Relaxed structures: amorphous Nd0.8Sc0.2O1.5 on GaN

The learned potential PET-MAD made the insulator by melting and quenching. DFT then relaxed each cell, the stacks only partly.

A periodic stack with two interfaces, and hydrogen caps where the channel is cut (Ga120H18N120Nd32O69Sc8), relaxed in r2SCAN:
367
Lattice="9.5674 5.5237 0 -9.5674 5.5237 0 0 0 48.2083" pbc="T T T"
Ga -3.203 5.547 0.014
Ga -1.615 8.308 0.068
Ga -0.003 5.538 0.344
Ga -6.361 5.513 0.365
N -3.136 1.848 0.607
N -0.004 1.834 0.616
N 3.214 1.855 0.601
N 1.606 4.576 0.565
N 4.781 4.582 0.583
N 3.217 7.38 0.583
N 1.581 10.13 0.627
N -4.77 4.582 0.689
N -1.606 4.621 0.668
N 7.97 4.617 0.664
N -3.21 7.377 0.67
N 0.034 7.392 0.655
Ga -3.177 1.835 2.546
Ga -0.006 1.839 2.549
Ga 4.792 4.6 2.534
Ga 3.198 7.367 2.54
Ga 3.199 1.872 2.59
Ga -4.766 4.584 2.634
Ga -1.613 4.589 2.624
Ga 1.621 4.588 2.58
Ga 7.965 4.617 2.579
Ga -3.201 7.373 2.586
Ga 0.004 7.389 2.625
Ga 1.568 10.12 2.608
N 0 0 3.237
N -4.784 2.762 3.237
N -1.595 2.762 3.237
N 1.595 2.762 3.237
N 4.784 2.762 3.237
N -6.378 5.524 3.237
N -3.189 5.524 3.237
N 0 5.524 3.237
N 3.189 5.524 3.237
N 6.378 5.524 3.237
N -1.595 8.286 3.237
N 1.595 8.286 3.237
Ga 0 0 5.194
Ga -4.784 2.762 5.194
Ga -1.595 2.762 5.194
Ga 1.595 2.762 5.194
Ga 4.784 2.762 5.194
Ga -6.378 5.524 5.194
Ga -3.189 5.524 5.194
Ga 0 5.524 5.194
Ga 3.189 5.524 5.194
Ga 6.378 5.524 5.194
Ga -1.595 8.286 5.194
Ga 1.595 8.286 5.194
N -3.189 1.841 5.835
N 0 1.841 5.835
N 3.189 1.841 5.835
N -7.973 4.603 5.835
N -4.784 4.603 5.835
N -1.595 4.603 5.835
N 1.595 4.603 5.835
N 4.784 4.603 5.835
N 7.973 4.603 5.835
N -3.189 7.365 5.835
N 0 7.365 5.835
N 3.189 7.365 5.835
Ga -3.189 1.841 7.791
Ga 0 1.841 7.791
Ga 3.189 1.841 7.791
Ga -7.973 4.603 7.791
Ga -4.784 4.603 7.791
Ga -1.595 4.603 7.791
Ga 1.595 4.603 7.791
Ga 4.784 4.603 7.791
Ga 7.973 4.603 7.791
Ga -3.189 7.365 7.791
Ga 0 7.365 7.791
Ga 3.189 7.365 7.791
N 0 0 8.432
N -4.784 2.762 8.432
N -1.595 2.762 8.432
N 1.595 2.762 8.432
N 4.784 2.762 8.432
N -6.378 5.524 8.432
N -3.189 5.524 8.432
N 0 5.524 8.432
N 3.189 5.524 8.432
N 6.378 5.524 8.432
N -1.595 8.286 8.432
N 1.595 8.286 8.432
Ga 0 0 10.389
Ga -4.784 2.762 10.389
Ga -1.595 2.762 10.389
Ga 1.595 2.762 10.389
Ga 4.784 2.762 10.389
Ga -6.378 5.524 10.389
Ga -3.189 5.524 10.389
Ga 0 5.524 10.389
Ga 3.189 5.524 10.389
Ga 6.378 5.524 10.389
Ga -1.595 8.286 10.389
Ga 1.595 8.286 10.389
N -3.189 1.841 11.029
N 0 1.841 11.029
N 3.189 1.841 11.029
N -7.973 4.603 11.029
N -4.784 4.603 11.029
N -1.595 4.603 11.029
N 1.595 4.603 11.029
N 4.784 4.603 11.029
N 7.973 4.603 11.029
N -3.189 7.365 11.029
N 0 7.365 11.029
N 3.189 7.365 11.029
H -3.189 1.841 12.049
H 0 1.841 12.049
H 3.189 1.841 12.049
H -7.973 4.603 12.049
H -1.595 4.603 12.049
H 4.784 4.603 12.049
H -3.189 7.365 12.049
H 0 7.365 12.049
H 3.189 7.365 12.049
H -3.189 1.841 16.009
H 0 1.841 16.009
H 3.189 1.841 16.009
H -7.973 4.603 16.009
H -1.595 4.603 16.009
H 4.784 4.603 16.009
H -3.189 7.365 16.009
H 0 7.365 16.009
H 3.189 7.365 16.009
N -3.189 1.841 17.029
N 0 1.841 17.029
N 3.189 1.841 17.029
N -7.973 4.603 17.029
N -4.784 4.603 17.029
N -1.595 4.603 17.029
N 1.595 4.603 17.029
N 4.784 4.603 17.029
N 7.973 4.603 17.029
N -3.189 7.365 17.029
N 0 7.365 17.029
N 3.189 7.365 17.029
Ga 0 0 17.669
Ga -4.784 2.762 17.669
Ga -1.595 2.762 17.669
Ga 1.595 2.762 17.669
Ga 4.784 2.762 17.669
Ga -6.378 5.524 17.669
Ga -3.189 5.524 17.669
Ga 0 5.524 17.669
Ga 3.189 5.524 17.669
Ga 6.378 5.524 17.669
Ga -1.595 8.286 17.669
Ga 1.595 8.286 17.669
N 0 0 19.626
N -4.784 2.762 19.626
N -1.595 2.762 19.626
N 1.595 2.762 19.626
N 4.784 2.762 19.626
N -6.378 5.524 19.626
N -3.189 5.524 19.626
N 0 5.524 19.626
N 3.189 5.524 19.626
N 6.378 5.524 19.626
N -1.595 8.286 19.626
N 1.595 8.286 19.626
Ga -3.189 1.841 20.266
Ga 0 1.841 20.266
Ga 3.189 1.841 20.266
Ga -7.973 4.603 20.266
Ga -4.784 4.603 20.266
Ga -1.595 4.603 20.266
Ga 1.595 4.603 20.266
Ga 4.784 4.603 20.266
Ga 7.973 4.603 20.266
Ga -3.189 7.365 20.266
Ga 0 7.365 20.266
Ga 3.189 7.365 20.266
N -3.189 1.841 22.223
N 0 1.841 22.223
N 3.189 1.841 22.223
N -7.973 4.603 22.223
N -4.784 4.603 22.223
N -1.595 4.603 22.223
N 1.595 4.603 22.223
N 4.784 4.603 22.223
N 7.973 4.603 22.223
N -3.189 7.365 22.223
N 0 7.365 22.223
N 3.189 7.365 22.223
Ga 0 0 22.863
Ga -4.784 2.762 22.863
Ga -1.595 2.762 22.863
Ga 1.595 2.762 22.863
Ga 4.784 2.762 22.863
Ga -6.378 5.524 22.863
Ga -3.189 5.524 22.863
Ga 0 5.524 22.863
Ga 3.189 5.524 22.863
Ga 6.378 5.524 22.863
Ga -1.595 8.286 22.863
Ga 1.595 8.286 22.863
N 0 0 24.82
N -4.784 2.762 24.82
N -1.595 2.762 24.82
N 1.595 2.762 24.82
N 4.784 2.762 24.82
N -6.378 5.524 24.82
N -3.189 5.524 24.82
N 0 5.524 24.82
N 3.189 5.524 24.82
N 6.378 5.524 24.82
N -1.595 8.286 24.82
N 1.595 8.286 24.82
Ga 0.029 1.832 25.418
Ga -3.206 1.868 25.366
Ga 4.731 4.582 25.419
Ga -1.567 10.096 25.424
Ga -7.959 4.602 25.502
Ga -4.792 4.609 25.547
Ga -1.599 4.644 25.468
Ga 1.594 4.612 25.487
Ga -6.359 7.351 25.515
Ga -3.192 7.359 25.526
Ga -0.002 7.366 25.5
Ga 3.188 7.374 25.521
N -3.162 1.854 27.342
N 0.045 1.839 27.372
N -8.004 4.624 27.438
N 1.598 4.625 27.417
N 4.708 4.645 27.367
N -0.039 7.355 27.437
N -1.627 10.082 27.397
N -4.801 4.587 27.507
N -1.605 4.617 27.462
Ga 6.335 5.514 27.543
N -3.203 7.34 27.467
N -6.317 7.36 27.461
N 3.202 7.415 27.469
Ga -1.547 2.762 27.691
Ga 1.662 2.776 28.026
Ga 9.532 5.513 28.047
Ga 0.02 5.525 28.129
Ga 1.547 8.306 28.106
Ga -4.73 2.757 28.193
Ga 4.812 2.822 28.163
Ga -6.404 5.519 28.246
Ga -3.235 5.51 28.245
Ga 3.154 5.585 28.163
Ga -1.632 8.235 28.172
O 1.68 2.769 29.833
O 9.078 5.754 29.791
O 5.201 3.328 29.858
O 5.248 7.923 29.94
O 1.354 8.221 29.904
O -6.68 5.494 30.039
O 0.06 5.459 29.972
O 3.024 5.67 29.976
O -1.647 8.33 30.026
O -3.181 5.438 30.052
Nd 6.929 5.158 30.645
Sc 1.66 4.402 30.936
Sc -0.236 7.187 31.023
Nd 1.153 0.896 31.147
Nd 3.206 7.769 31.132
Nd -3.59 7.356 31.42
Nd -2.127 3.703 31.618
O -2.082 1.367 32.025
O 0.18 3.454 32.117
O -1.708 6.298 32.286
O 6.61 4.017 32.416
O 1.097 7.411 32.447
O 2.796 4.388 32.586
O 0.603 10.674 33.02
O 3.408 8.762 33.217
Sc 1.505 8.963 33.64
O -3.101 3.871 33.675
Nd 4.694 4.272 33.798
Nd 8.362 6.09 34.041
O -4.214 7.426 34.005
Nd 1.076 4.018 34.211
Nd -2.482 5.86 34.409
O -0.184 2.308 35.034
O 4.514 6.189 35.03
Nd -4.831 2.944 35.148
O -0.403 5.461 35.332
O 3.2 3.566 35.417
O 1.126 8.72 35.543
O 7.703 4.624 35.765
O -5.845 5.089 36.055
Nd -5.151 7.217 36.301
Nd -0.859 8.071 36.389
O -2.932 6.676 36.766
O -3.022 2.688 36.897
Nd -0.858 3.567 36.941
Nd 3.398 5.411 36.975
O 3.405 7.858 37.355
Nd 2.138 9.754 37.427
O 1.341 4.205 37.736
Nd 7.668 5.735 37.806
O -0.152 1.725 38.087
O 5.31 5.707 38.132
O -0.242 9.531 38.105
O 3.895 3.02 38.355
O -0.635 6.916 38.413
Sc 1.702 2.281 38.761
Nd -4.34 2.68 38.772
Sc -2.615 5.916 38.788
O -1.344 4.391 39.218
O -7.467 5.829 39.212
O -4.235 4.931 39.267
Nd 0.809 5.491 39.514
Sc 4.908 4.343 39.564
Sc -1.164 8.463 39.625
O 7.037 4.385 39.704
O 3.183 5.583 40.009
O -2.574 7.098 40.419
O 1.152 3.05 40.46
O -3.04 1.79 40.597
O 3.432 8.96 40.815
Nd -7.991 4.747 41.15
Nd -1.195 3.115 41.239
O -0.238 8.638 41.34
Nd -4.718 5.25 41.598
O 4.905 4.301 41.66
O 0.397 5.265 41.848
Nd 2.571 4.201 41.947
Nd 4.548 7.088 41.907
Nd 7.211 4.603 42.109
O -2.615 4.617 42.223
Nd -1.386 6.565 42.437
O -6.771 5.968 42.579
O -0.462 10.77 43.398
O -5.013 3.328 43.465
O 3.188 6.054 43.456
O -0.849 2.915 43.634
O 6.171 6.131 43.55
O -2.294 8.502 43.788
O -4.198 6.259 43.933
O 2.759 3.324 44.009
Nd -3.12 4.142 44.638
O -1.186 5.882 44.669
Nd -6.384 6.821 44.675
Nd 4.744 4.64 44.799
Nd -1.563 1.094 44.947
Nd 0.482 4.093 44.941
Nd -0.245 9.071 44.978
Nd 3.362 7.684 45.101
Sc -2.954 7.191 45.314
O -4.702 8.151 46.184
O 1.597 2.47 46.282
O -4.523 2.916 46.335
O -1.363 3.108 46.307
O 6.35 5.512 46.302
O 3.202 5.609 46.279
O 1.581 8.42 46.295
O -0.119 10.892 46.324
O -3.41 5.581 46.454
O -1.639 8.203 46.493
Ga -4.748 8.281 48.048
Ga 1.577 2.685 48.068
Ga -4.704 2.763 48.134
Ga -1.563 2.798 48.104
Ga 3.222 5.531 48.096
Ga 6.388 5.517 48.105
Ga 9.532 5.524 48.132
Ga 1.621 8.297 48.131

A periodic stack with two interfaces, and hydrogen caps where the channel is cut (Ga120H18N120Nd32O69Sc8), relaxed in r2SCAN:
367
Lattice="9.5674 5.5237 0 -9.5674 5.5237 0 0 0 47.2537" pbc="T T T"
Ga -1.503 8.215 0.075
Ga 0.03 5.56 0.315
Ga -3.122 5.596 0.443
N 3.198 1.848 0.644
N 0.035 1.863 0.562
N -7.982 4.623 0.603
N -4.751 4.649 0.628
N 1.66 4.646 0.559
N 4.799 4.581 0.551
N 6.405 7.289 0.573
N 3.243 7.385 0.574
N -1.516 10.096 0.569
N -1.558 4.592 0.691
N -3.177 7.427 0.761
N 0.093 7.373 0.757
Ga 0.01 1.832 2.524
Ga 4.789 4.608 2.519
Ga 7.988 4.617 2.532
Ga 6.38 7.342 2.537
Ga 3.19 7.36 2.534
Ga 1.578 10.133 2.545
Ga 3.191 1.842 2.576
Ga -4.811 4.595 2.614
Ga 1.634 4.597 2.572
Ga -1.581 4.578 2.676
Ga -3.196 7.404 2.677
Ga 0.015 7.386 2.665
N 0 0 3.237
N -4.784 2.762 3.237
N -1.595 2.762 3.237
N 1.595 2.762 3.237
N 4.784 2.762 3.237
N -6.378 5.524 3.237
N -3.189 5.524 3.237
N 0 5.524 3.237
N 3.189 5.524 3.237
N 6.378 5.524 3.237
N -1.595 8.286 3.237
N 1.595 8.286 3.237
Ga 0 0 5.194
Ga -4.784 2.762 5.194
Ga -1.595 2.762 5.194
Ga 1.595 2.762 5.194
Ga 4.784 2.762 5.194
Ga -6.378 5.524 5.194
Ga -3.189 5.524 5.194
Ga 0 5.524 5.194
Ga 3.189 5.524 5.194
Ga 6.378 5.524 5.194
Ga -1.595 8.286 5.194
Ga 1.595 8.286 5.194
N -3.189 1.841 5.835
N 0 1.841 5.835
N 3.189 1.841 5.835
N -7.973 4.603 5.835
N -4.784 4.603 5.835
N -1.595 4.603 5.835
N 1.595 4.603 5.835
N 4.784 4.603 5.835
N 7.973 4.603 5.835
N -3.189 7.365 5.835
N 0 7.365 5.835
N 3.189 7.365 5.835
Ga -3.189 1.841 7.792
Ga 0 1.841 7.792
Ga 3.189 1.841 7.792
Ga -7.973 4.603 7.792
Ga -4.784 4.603 7.792
Ga -1.595 4.603 7.792
Ga 1.595 4.603 7.792
Ga 4.784 4.603 7.792
Ga 7.973 4.603 7.792
Ga -3.189 7.365 7.792
Ga 0 7.365 7.792
Ga 3.189 7.365 7.792
N 0 0 8.432
N -4.784 2.762 8.432
N -1.595 2.762 8.432
N 1.595 2.762 8.432
N 4.784 2.762 8.432
N -6.378 5.524 8.432
N -3.189 5.524 8.432
N 0 5.524 8.432
N 3.189 5.524 8.432
N 6.378 5.524 8.432
N -1.595 8.286 8.432
N 1.595 8.286 8.432
Ga 0 0 10.389
Ga -4.784 2.762 10.389
Ga -1.595 2.762 10.389
Ga 1.595 2.762 10.389
Ga 4.784 2.762 10.389
Ga -6.378 5.524 10.389
Ga -3.189 5.524 10.389
Ga 0 5.524 10.389
Ga 3.189 5.524 10.389
Ga 6.378 5.524 10.389
Ga -1.595 8.286 10.389
Ga 1.595 8.286 10.389
N -3.189 1.841 11.029
N 0 1.841 11.029
N 3.189 1.841 11.029
N -7.973 4.603 11.029
N -4.784 4.603 11.029
N -1.595 4.603 11.029
N 1.595 4.603 11.029
N 4.784 4.603 11.029
N 7.973 4.603 11.029
N -3.189 7.365 11.029
N 0 7.365 11.029
N 3.189 7.365 11.029
H -3.189 1.841 12.049
H 0 1.841 12.049
H 3.189 1.841 12.049
H -7.973 4.603 12.049
H -1.595 4.603 12.049
H 4.784 4.603 12.049
H -3.189 7.365 12.049
H 0 7.365 12.049
H 3.189 7.365 12.049
H -3.189 1.841 16.009
H 0 1.841 16.009
H 3.189 1.841 16.009
H -7.973 4.603 16.009
H -1.595 4.603 16.009
H 4.784 4.603 16.009
H -3.189 7.365 16.009
H 0 7.365 16.009
H 3.189 7.365 16.009
N -3.189 1.841 17.029
N 0 1.841 17.029
N 3.189 1.841 17.029
N -7.973 4.603 17.029
N -4.784 4.603 17.029
N -1.595 4.603 17.029
N 1.595 4.603 17.029
N 4.784 4.603 17.029
N 7.973 4.603 17.029
N -3.189 7.365 17.029
N 0 7.365 17.029
N 3.189 7.365 17.029
Ga 0 0 17.669
Ga -4.784 2.762 17.669
Ga -1.595 2.762 17.669
Ga 1.595 2.762 17.669
Ga 4.784 2.762 17.669
Ga -6.378 5.524 17.669
Ga -3.189 5.524 17.669
Ga 0 5.524 17.669
Ga 3.189 5.524 17.669
Ga 6.378 5.524 17.669
Ga -1.595 8.286 17.669
Ga 1.595 8.286 17.669
N 0 0 19.626
N -4.784 2.762 19.626
N -1.595 2.762 19.626
N 1.595 2.762 19.626
N 4.784 2.762 19.626
N -6.378 5.524 19.626
N -3.189 5.524 19.626
N 0 5.524 19.626
N 3.189 5.524 19.626
N 6.378 5.524 19.626
N -1.595 8.286 19.626
N 1.595 8.286 19.626
Ga -3.189 1.841 20.266
Ga 0 1.841 20.266
Ga 3.189 1.841 20.266
Ga -7.973 4.603 20.266
Ga -4.784 4.603 20.266
Ga -1.595 4.603 20.266
Ga 1.595 4.603 20.266
Ga 4.784 4.603 20.266
Ga 7.973 4.603 20.266
Ga -3.189 7.365 20.266
Ga 0 7.365 20.266
Ga 3.189 7.365 20.266
N -3.189 1.841 22.223
N 0 1.841 22.223
N 3.189 1.841 22.223
N -7.973 4.603 22.223
N -4.784 4.603 22.223
N -1.595 4.603 22.223
N 1.595 4.603 22.223
N 4.784 4.603 22.223
N 7.973 4.603 22.223
N -3.189 7.365 22.223
N 0 7.365 22.223
N 3.189 7.365 22.223
Ga 0 0 22.863
Ga -4.784 2.762 22.863
Ga -1.595 2.762 22.863
Ga 1.595 2.762 22.863
Ga 4.784 2.762 22.863
Ga -6.378 5.524 22.863
Ga -3.189 5.524 22.863
Ga 0 5.524 22.863
Ga 3.189 5.524 22.863
Ga 6.378 5.524 22.863
Ga -1.595 8.286 22.863
Ga 1.595 8.286 22.863
N 0 0 24.82
N -4.784 2.762 24.82
N -1.595 2.762 24.82
N 1.595 2.762 24.82
N 4.784 2.762 24.82
N -6.378 5.524 24.82
N -3.189 5.524 24.82
N 0 5.524 24.82
N 3.189 5.524 24.82
N 6.378 5.524 24.82
N -1.595 8.286 24.82
N 1.595 8.286 24.82
Ga 3.186 1.873 25.435
Ga 1.602 4.589 25.414
Ga -0.007 7.383 25.44
Ga 1.56 10.126 25.406
Ga -0.01 1.847 25.52
Ga -4.76 4.588 25.474
Ga -1.616 4.581 25.484
Ga 4.777 4.59 25.502
Ga 7.959 4.61 25.509
Ga -3.181 7.366 25.511
Ga 3.197 7.368 25.472
Ga 6.378 7.356 25.545
N 1.546 4.565 27.337
N 1.513 10.152 27.342
N 3.146 1.843 27.389
N 4.678 4.517 27.449
N 7.91 4.619 27.446
N -0.008 7.375 27.406
N 3.183 7.377 27.402
N -0.043 1.87 27.46
N -4.79 4.611 27.505
N -1.629 4.58 27.491
N -3.159 7.347 27.459
N 6.338 7.35 27.524
Ga -6.446 5.518 27.655
Ga -0.01 5.521 27.742
Ga 3.091 5.523 28.011
Ga 1.582 8.324 28.008
Ga 1.553 2.763 28.139
Ga 9.493 5.552 28.14
Ga -4.79 8.168 28.13
Ga 6.27 5.454 28.169
Ga -3.17 5.551 28.229
Ga -1.585 8.326 28.155
Ga 4.745 8.265 28.2
Ga -1.624 2.723 28.265
O 2.525 5.648 29.761
O 1.705 8.655 29.765
O -0.049 0.127 29.918
O 1.748 2.909 29.928
O 5.782 5.264 29.906
O -4.823 7.64 29.915
O -1.345 8.355 29.94
O -1.665 2.784 30.108
O -3.107 5.455 30.069
O 4.546 8.349 30.053
Sc 2.842 7.326 30.769
Nd 3.808 3.993 30.997
Nd -5.414 5.232 31.084
Nd 0.542 1.716 31.484
Sc -2.04 4.294 31.488
Nd 6.037 6.814 31.521
Nd -2.785 7.578 31.502
Nd 0.281 9.37 31.456
O -7.528 5.415 31.87
O 3.822 6.17 32.097
O -1.195 5.979 32.245
O 1.589 7.561 32.347
O -3.669 3.701 32.522
O 5.534 3.727 32.603
Nd 1.028 5.147 32.566
O 8.039 6.163 32.609
O -0.624 3.385 32.727
O 2.464 3.301 32.778
O -4.567 6.404 32.786
O -1.295 8.724 33.203
Sc 6.954 4.673 33.816
O 5.697 6.415 34.02
Sc -4.225 5.012 34.3
Nd 3.338 7.33 34.304
Nd -2.005 2.307 34.37
Nd 4.151 2.642 34.363
O 1.132 5.736 34.687
Nd -0.862 6.96 34.669
O -2.526 5.484 35.104
O -4.175 3.232 35.366
O 5.993 3.657 35.406
O 7.839 5.783 35.419
O -5.381 6.163 35.531
O 2.041 8.822 35.483
Nd 0.3 10.258 35.994
O 3.492 6.339 36.369
O 0.725 1.513 36.544
O -1.007 8.375 36.502
Nd 5.741 5.871 36.556
Nd 1.64 4.694 36.793
O 3.524 3.259 36.868
Sc -2.869 8.31 37.147
Nd -3.266 4.359 37.206
O -0.76 4.235 37.289
Nd -6.695 6.546 37.494
Nd 2.725 8.265 37.732
O -2.639 2.009 37.881
Sc -0.388 2.325 38.033
O 1.276 10.1 38.016
O -2.777 6.569 38.05
O -5.313 4.47 38.259
O 6.1 4.3 38.373
O 1.351 6.242 38.508
O 1.511 3.127 38.734
Nd -0.918 5.699 39.175
Nd 3.805 3.79 39.327
O -0.395 0.959 39.55
O -6.046 7.038 39.802
O 4.258 6.009 39.896
Nd 6.619 6.281 39.979
O 2.505 8.645 40.093
Nd 0.35 9.818 40.165
O -0.789 3.722 40.354
Nd -5.548 4.948 40.571
O -3.112 5.468 40.773
Nd 2.13 6.536 40.784
Nd 1.098 2.238 40.922
O -0.333 7.312 40.855
O 7.672 4.599 41.084
Nd -2.557 7.798 41.478
O 2.662 4.002 41.648
O -7.938 5.459 41.697
Nd -2.015 3.96 42.17
O 6.262 7.284 42.261
O -0.421 1.951 42.762
O 5.626 3.517 42.947
O 2.141 7.539 42.896
O -5.277 4.282 42.956
Nd 7.791 5.654 43.321
O -2.616 6.512 43.42
O -1.044 8.92 43.43
O -0.143 4.652 43.512
Nd 4.321 7.494 43.647
Nd 3.537 3.775 43.837
Nd 0.036 6.923 43.911
Nd 1.698 10.03 43.898
Sc 0.042 2.888 44.425
Sc -2.807 8.425 44.528
Nd -4.303 5.344 44.625
O 0.073 0.26 45.17
O 3.529 5.658 45.181
O 1.84 2.983 45.346
O 6.614 4.92 45.299
O -1.637 3.016 45.402
O -4.565 3.131 45.428
O -6.439 5.508 45.39
O -4.604 7.82 45.415
O 1.383 8.232 45.414
O -1.55 7.283 45.755
Ga 0.025 0.026 47.008
Ga 3.283 5.58 47.021
Ga 6.436 5.412 47.066
Ga -1.605 2.731 47.178
Ga -4.718 2.773 47.196
Ga 1.657 2.776 47.165
Ga -6.421 5.554 47.215
Ga -4.776 8.241 47.21
Ga 1.631 8.306 47.193
